Relaxed structures from a DFT study of these cases:
- a Si dangling bond (backed by two N and one O) with added Cl near the interface of Si4O5N2 on Si(001)
- a Si dangling bond (backed by two N and one O) near the interface of Si4O5N2 on Si(001)

They can include metastable forms and reference structures, such as a clean host or a free molecule. Learned potentials proposed many of the starting structures, and made any amorphous part.

A periodic cell (ClH5N22O54Si154), relaxed in r2SCAN:
236
Lattice="11.5491 0 0 0 11.5491 0 -0.5436 -0.5228 28.8671" pbc="T T T"
O 10.84 7.245 0.186
O 0.349 11.334 0.303
O 3.259 11.3 0.347
Si 10.252 11.412 0.481
Si 2.155 3.509 0.606
Si 9.226 3.833 0.574
O 5.077 5.996 0.583
Si 4.902 11.224 0.637
Si 4.515 7.514 0.655
Si 5.122 3.244 0.774
Si 9.394 7.425 1.013
Si 2.22 7.566 1.023
Si 1.796 11.328 1.127
Si 9.521 1.778 1.808
O 5.512 8.039 1.839
Si 9.513 9.566 1.949
Si 5.408 5.191 2.012
Si 1.762 5.487 2.003
Si 5.452 1.445 2.122
Si 1.806 1.811 2.228
Si 9.327 5.496 2.24
Si 5.501 9.632 2.284
Si 1.782 9.402 2.388
Si 7.551 1.707 3.257
Si 11.322 1.853 3.405
Si 11.373 5.539 3.413
Si 7.334 5.575 3.41
Si 7.587 9.633 3.385
Si 3.613 5.54 3.5
Si 11.3 9.444 3.509
Si 3.674 1.715 3.623
Si 3.663 9.552 3.74
Si 7.48 3.632 4.736
Si 7.48 7.587 4.695
Si 7.567 -0.079 4.81
Si 11.341 7.483 4.801
Si 11.347 11.441 4.776
Si 3.688 3.674 4.918
Si 11.364 3.694 4.859
Si 3.691 7.496 4.867
Si 3.636 11.44 5.047
Si 9.397 7.517 6.128
Si 9.467 -0.112 6.187
Si 1.736 3.681 6.238
Si 5.639 3.665 6.223
Si 9.405 3.693 6.165
Si 1.731 7.529 6.171
Si 5.637 7.548 6.184
Si 1.661 11.434 6.243
Si 5.656 11.424 6.22
Si 9.429 5.624 7.543
Si 1.724 9.472 7.517
Si 5.636 9.479 7.547
Si 9.452 9.47 7.5
Si 1.732 1.776 7.61
Si 5.641 1.761 7.6
Si 9.463 1.785 7.572
Si 1.758 5.636 7.572
Si 5.67 5.624 7.56
Si 3.695 1.757 8.918
Si 3.718 5.641 8.912
Si 11.374 5.646 8.921
Si 3.669 9.504 8.853
Si 7.558 9.491 8.915
Si 11.379 9.482 8.882
Si -0.17 1.775 8.961
Si 7.556 1.761 8.956
Si 7.56 5.638 8.969
Si 3.699 7.614 10.239
Si -0.133 -0.178 10.303
Si 3.698 -0.166 10.275
Si 7.567 -0.159 10.334
Si -0.12 3.709 10.275
Si 3.723 3.684 10.255
Si 7.573 3.685 10.294
Si -0.151 7.606 10.273
Si 7.572 7.598 10.307
Si 1.819 3.656 11.635
Si 5.637 3.703 11.629
Si 9.519 3.683 11.612
Si 1.789 7.565 11.626
Si 5.61 7.677 11.618
Si 1.812 -0.183 11.679
Si 5.6 -0.152 11.665
Si 9.517 -0.155 11.69
Si 9.509 7.664 11.669
Si 9.544 5.656 12.847
Si 1.811 5.604 12.933
Si 5.565 5.712 12.857
Si 5.644 1.772 13.01
Si 9.618 1.781 13.015
Si 1.828 1.737 13.054
Si 1.845 9.447 13.067
Si 5.66 9.544 13.131
Si 9.494 9.555 13.17
Si 7.561 5.864 14.013
Si -0.128 5.495 14.235
Si 7.646 1.805 14.254
Si 3.714 5.644 14.318
Si 3.755 1.804 14.44
Si -0.046 1.705 14.499
Si 3.747 9.356 14.522
Si -0.052 9.459 14.457
Si 7.55 9.7 14.614
Si 7.484 3.913 15.189
Si -0.057 7.392 15.556
Si 7.543 7.577 15.635
Si 3.725 -0.177 15.754
Si -0.093 3.68 15.8
Si 3.641 3.781 15.768
Si 0.081 -0.234 15.935
Si 3.774 7.398 15.927
Si 7.905 0.233 16.018
Si 9.268 3.968 16.621
Si 5.732 4.239 16.698
Si 9.533 7.154 16.779
Si 5.827 6.632 16.963
Si 1.711 6.9 17.011
H 1.988 1.703 17.171
Si 1.778 4.39 17.19
Si 1.983 0.214 17.303
N 6.759 0.783 17.33
Si 5.374 -0.159 17.366
N 9.345 5.496 17.376
Si 9.872 -0.05 17.486
O 8.676 2.799 17.627
O 6.092 3.327 18.06
Si 7.284 2.228 18.214
O 1.354 7.896 18.271
N 9.757 7.685 18.425
O 9.383 10.281 18.444
O 10.408 1.099 18.54
O 6.24 6.836 18.526
O 1.952 3.742 18.688
O 4.982 10.593 18.677
Si 9.672 6.047 18.948
Si 9.287 8.973 19.415
O 11.099 5.502 19.471
O 7.63 1.891 19.723
O 3.219 8.839 19.717
Si 1.888 0.043 19.754
Si 1.636 8.482 19.754
Si 7.081 7.023 19.903
N 7.709 8.642 19.962
Si 10.869 1.38 20.087
N 1.03 1.553 20.131
N 8.451 5.917 20.113
N 0.975 10.085 20.081
Si 4.221 10.062 20.081
Si 1.876 3.13 20.225
N 3.37 -0.09 20.651
O 1.18 7.223 20.742
O 10.187 2.637 20.843
Si 4.902 3.426 20.766
O 10.197 9.101 20.795
O 7.248 11.16 20.78
N 3.342 2.675 20.898
Si 0.336 5.785 20.868
O 5.365 9.294 20.872
O 10.464 0.096 20.98
H 6.114 6.785 20.964
Si 7.076 1.187 21.09
O 1.236 4.426 21.064
Si 6.927 9.63 21.124
Si -0.288 10.259 21.234
N 5.554 1.864 21.284
Si 8.926 5.607 21.736
Si 4.031 1.196 21.785
N 10.633 5.883 22.06
O 8.14 1.546 22.246
Si 9.286 2.671 22.217
O 8.55 4.104 22.198
O 7.972 6.575 22.602
O 7.415 9.158 22.599
O 0.354 10.364 22.72
Cl 5.139 11.083 22.948
O 3.553 1.711 23.319
O 5.564 7.45 23.378
Si 7.168 7.751 23.351
O 10.166 2.441 23.541
H 1.232 4.788 23.719
Si 10.857 6.133 23.753
O 10.654 7.71 24.107
Si 0.872 10.835 24.213
H 7.005 4.335 24.349
N 0.773 5.456 24.327
O 2.393 -0.237 24.429
O 3.127 8.07 24.361
O 9.566 5.472 24.499
O -0.034 0.529 24.692
Si 4.619 7.513 24.692
Si 3.447 0.959 24.774
Si 10.401 1.658 24.937
N 7.748 7.701 24.959
N 7.031 4.911 25.178
N 0.75 9.426 25.16
Si 8.302 6.039 25.347
O 4.529 6.015 25.36
Si 10.778 8.717 25.376
O 9.676 9.893 25.445
O 4.74 0.368 25.578
O 9.096 0.916 25.555
Si 2.099 8.488 25.569
N 5.289 8.607 25.837
O 2.892 2.041 25.886
O 10.876 2.777 25.986
Si 1.271 5.541 25.98
N 7.17 10.542 26.037
Si 6.971 8.815 26.052
Si 5.648 5.122 26.157
Si 8.797 11.02 26.23
O 1.718 7.067 26.255
O 2.415 4.495 26.431
Si 5.837 -0.074 26.677
O 2.867 9.365 26.68
N 5.029 3.631 26.759
O 10.761 7.891 26.761
Si 3.324 3.237 26.913
N -0.075 5.234 27.018
N 8.781 6.108 26.975
Si 4.367 9.095 27.183
O 6.472 1.273 27.337
Si -0.478 3.598 27.35
O 6.203 6.009 27.416
Si 10.37 6.473 27.447
O 7.372 8.358 27.57
O 9.17 11.034 27.821
Si 6.022 2.737 27.905
N 5.039 10.513 27.906
Si 7.534 6.769 27.958
O 0.637 2.791 28.188
O 4.303 7.88 28.234
O 9.823 3.591 28.345
O 7.357 3.45 28.49
H 1.14 7.298 28.544
N 3.127 2.893 28.647
